Relaxed structures: Al0.5625Ga0.4375N/In0.1875Al0.8125N on GaN(0001)

Each layer is strained to the substrate's lattice, and an alloy is one quasirandom cell.

A superlattice of the two layers (Al35Ga9In4N48), relaxed in r2SCAN:
96
Lattice="6.364 0 0 -3.182 5.5114 0 0 0 30.4908" pbc="T T T"
N 3.147 1.841 0.644
N 0.036 1.858 0.617
N 1.579 4.548 0.665
N -1.58 4.588 0.678
Al 1.591 0.913 1.232
Ga 4.774 0.917 1.242
Al 3.183 3.664 1.228
Al -0.002 3.667 1.251
N 1.624 0.896 3.129
N -0.002 3.705 3.148
N 3.183 3.667 3.15
N 4.741 0.898 3.195
Al 3.172 1.835 3.74
Al -1.594 4.593 3.731
Al 1.593 4.582 3.734
Ga 0.009 1.831 3.756
N 3.142 1.813 5.644
N -1.593 4.635 5.642
N 1.59 4.59 5.633
N 0.035 1.813 5.709
Al 1.597 0.914 6.287
Ga 4.763 0.917 6.287
Ga -0.005 3.679 6.279
Ga 3.184 3.669 6.268
N 1.596 0.954 8.202
N -0.003 3.638 8.238
N 3.186 3.633 8.228
N 4.77 0.956 8.264
Al 0.009 1.833 8.818
Al 3.174 1.835 8.829
Ga -1.594 4.597 8.841
Ga 1.595 4.587 8.84
N 0.04 1.856 10.724
N 3.144 1.862 10.736
N 1.597 4.549 10.799
N -1.595 4.592 10.814
Al 1.59 0.925 11.34
Ga 4.777 0.927 11.338
Al 0 3.665 11.346
Al 3.184 3.667 11.378
N 1.618 0.908 13.236
N 0 3.7 13.24
N 4.748 0.908 13.29
N 3.183 3.67 13.303
Al -1.569 4.607 13.836
Al 1.57 4.6 13.845
Ga 0.006 1.84 13.887
Al 3.177 1.816 13.853
N 3.178 1.691 15.739
N -1.463 4.671 15.726
N 1.463 4.667 15.732
N 0.001 1.838 15.873
Al 1.608 0.911 16.404
Al 4.754 0.911 16.399
Al -0.001 3.697 16.395
In 3.183 3.677 16.398
N 1.598 0.918 18.332
N 4.764 0.919 18.33
N -0.002 3.685 18.314
N 3.181 3.676 18.523
Al -0.001 1.846 18.903
Al 3.182 1.828 18.97
Al -1.576 4.599 18.953
Al 1.574 4.6 18.951
N -0.001 1.854 20.822
N -1.58 4.594 20.837
N 1.579 4.594 20.836
N 3.182 1.842 20.873
Al 1.583 0.91 21.396
Al 4.78 0.909 21.396
Al 0 3.694 21.428
Al 3.181 3.704 21.42
N 1.574 0.782 23.252
N 4.79 0.782 23.252
N 0.001 3.805 23.334
N 3.182 3.823 23.366
In 3.182 1.824 24.036
Al -1.572 4.613 23.978
Al 1.573 4.614 23.98
In 0 1.841 24.093
N -1.46 4.679 25.921
N 1.462 4.679 25.924
N 3.183 1.695 26.178
N 0.001 1.837 26.256
Al 1.603 0.889 26.726
Al 4.763 0.89 26.73
Al 0 3.718 26.665
In 3.184 3.721 26.678
N 1.593 0.888 28.639
N 4.773 0.891 28.646
N 0 3.694 28.602
N 3.185 3.675 28.814
Al 0.004 1.836 29.187
Al 3.18 1.812 29.24
Al -1.576 4.59 29.275
Al 1.578 4.587 29.27
